Relaxed structures: YCuSTe

Films of YCuSTe were cut with (010) or (100) faces. Each has the bulk's composition, and bare surfaces. Indices refer to the conventional cell of the ordered crystal (P21/c). The in-plane lattice was held at the bulk's, and all atoms relaxed.

YCuSTe (P21/c), relaxed in r2SCAN+rVV10:
{"group": "P2_1/c", "cell": {"a": 6.29, "b": 7.414, "c": 7.343, "beta": 93.23}, "sites": [["Cu", "4e", 0.4237, 0.1539, 0.9625], ["S", "4e", 0.0786, 0.23, 0.9999], ["Te", "4e", 0.3767, 0.6097, 0.2203], ["Y", "4e", 0.1404, 0.5238, 0.7735]]}

The (010) surface of YCuSTe (P21/c), 11.0 Å film, relaxed in r2SCAN+rVV10:
24
Lattice="7.3445 -0.0027 0 -0.3532 6.2803 0 0 0 23.7381" pbc="T T F"
S -0.254 5.752 6.598
Te 5.152 2.359 6.988
Cu -0.001 3.626 7.282
Y 1.709 0.83 8.153
Y 5.126 5.422 8.349
Te 2.069 3.955 8.711
Cu 6.386 2.387 9.198
S 7.259 0.482 10.018
S 3.628 0.53 10.155
Cu 3.226 2.728 10.672
Te 5.529 3.875 11.103
Y 1.438 5.346 11.611
Y 5.553 0.932 12.127
Te 1.463 2.402 12.635
Cu 3.766 3.55 13.067
S 3.363 5.748 13.583
S -0.268 5.795 13.72
Cu 0.606 3.891 14.54
Te 4.923 2.323 15.027
Y 1.865 0.855 15.389
Y 5.282 5.447 15.585
Cu 6.993 2.652 16.456
Te 1.84 3.919 16.75
S 7.245 0.525 17.14

The (100) surface of YCuSTe (P21/c), 12.4 Å film, relaxed in HSE06:
32
Lattice="7.4081 0 0 0 7.401 0 0 0 24.4337" pbc="T T F"
S 1.406 0.13 6.337
S 2.299 3.831 6.337
Y 0.288 2.354 7.052
Y 3.416 6.054 7.052
Te 4.73 1.511 7.985
Te 6.383 5.212 7.985
Cu 2.776 3.23 8.517
Cu 0.928 6.931 8.517
Cu 5.06 3.683 9.518
Cu 6.052 7.384 9.518
Te 0.92 1.817 9.881
Te 2.785 5.517 9.881
Y 3.604 1.371 11.305
Y 0.1 5.071 11.305
S 5.412 3.363 11.729
S 5.7 7.063 11.729
S 1.996 3.331 12.704
S 1.708 7.032 12.704
Y 7.308 1.622 13.129
Y 3.804 5.323 13.129
Te 4.624 1.176 14.552
Te 6.489 4.877 14.552
Cu 2.348 3.01 14.915
Cu 1.356 6.711 14.915
Cu 4.632 3.463 15.917
Cu 6.48 7.164 15.917
Te 1.026 1.482 16.448
Te 2.679 5.183 16.448
Y 3.992 0.639 17.382
Y 7.12 4.34 17.382
S 5.11 2.863 18.096
S 6.003 6.564 18.096

The (100) surface of YCuSTe (P21/c), 12.4 Å film, relaxed in PBEsol:
32
Lattice="7.364 0 0 0 7.2666 0 0 0 24.4337" pbc="T T F"
S 1.423 0.073 6.463
S 2.259 3.706 6.463
Y 0.238 2.252 7.16
Y 3.444 5.886 7.16
Te 4.667 1.489 8.071
Te 6.379 5.122 8.071
Cu 2.709 3.158 8.617
Cu 0.973 6.791 8.617
Cu 6.107 0.05 9.563
Cu 4.94 3.683 9.563
Te 0.889 1.799 9.959
Te 2.793 5.433 9.959
Y 3.592 1.331 11.294
Y 0.09 4.964 11.294
S 5.359 3.31 11.722
S 5.687 6.943 11.722
S 2.005 3.262 12.712
S 1.677 6.896 12.712
Y 7.274 1.608 13.14
Y 3.772 5.241 13.14
Te 4.571 1.14 14.475
Te 6.475 4.773 14.475
Cu 2.424 2.889 14.87
Cu 1.258 6.522 14.87
Cu 4.655 3.414 15.817
Cu 6.391 7.047 15.817
Te 0.985 1.45 16.363
Te 2.697 5.084 16.363
Y 3.92 0.686 17.273
Y 7.126 4.32 17.273
S 5.105 2.866 17.971
S 5.941 6.499 17.971

The (100) surface of YCuSTe (P21/c), 12.4 Å film, relaxed in r2SCAN:
32
Lattice="7.4219 0 0 0 7.4356 0 0 0 24.4337" pbc="T T F"
S 1.39 0.079 6.368
S 2.321 3.797 6.368
Y 0.289 2.328 7.068
Y 3.422 6.046 7.068
Te 4.747 1.495 8.011
Te 6.386 5.213 8.011
Cu 2.798 3.211 8.537
Cu 0.913 6.929 8.537
Cu 5.021 3.7 9.521
Cu 6.112 7.417 9.521
Te 0.943 1.78 9.877
Te 2.768 5.498 9.877
Y 3.626 1.392 11.312
Y 0.085 5.11 11.312
S 5.431 3.381 11.706
S 5.702 7.099 11.706
S 1.991 3.344 12.728
S 1.72 7.062 12.728
Y 7.337 1.615 13.121
Y 3.796 5.333 13.121
Te 4.654 1.227 14.557
Te 6.479 4.945 14.557
Cu 2.401 3.025 14.913
Cu 1.31 6.743 14.913
Cu 4.624 3.514 15.897
Cu 6.508 7.232 15.897
Te 1.036 1.512 16.422
Te 2.675 5.23 16.422
Y 4 0.679 17.366
Y 7.133 4.397 17.366
S 5.1 2.928 18.066
S 6.032 6.646 18.066

The (100) surface of YCuSTe (P21/c), 12.4 Å film, relaxed in r2SCAN+rVV10:
32
Lattice="7.4129 0 0 0 7.3446 0 0 0 24.4337" pbc="T T F"
S 1.39 0.09 6.381
S 2.316 3.762 6.381
Y 0.266 2.323 7.079
Y 3.44 5.995 7.079
Te 4.729 1.498 8.035
Te 6.391 5.17 8.035
Cu 2.771 3.188 8.551
Cu 0.936 6.86 8.551
Cu 6.147 0.035 9.541
Cu 4.973 3.707 9.541
Te 0.918 1.806 9.893
Te 2.788 5.479 9.893
Y 3.608 1.356 11.294
Y 0.099 5.028 11.294
S 5.407 3.341 11.711
S 5.712 7.013 11.711
S 2.006 3.302 12.723
S 1.701 6.974 12.723
Y 7.314 1.615 13.139
Y 3.805 5.287 13.139
Te 4.625 1.164 14.541
Te 6.494 4.837 14.541
Cu 2.44 2.936 14.893
Cu 1.266 6.608 14.893
Cu 4.642 3.455 15.882
Cu 6.477 7.127 15.882
Te 1.022 1.473 16.398
Te 2.684 5.145 16.398
Y 3.973 0.648 17.355
Y 7.147 4.32 17.355
S 5.097 2.88 18.053
S 6.023 6.553 18.053
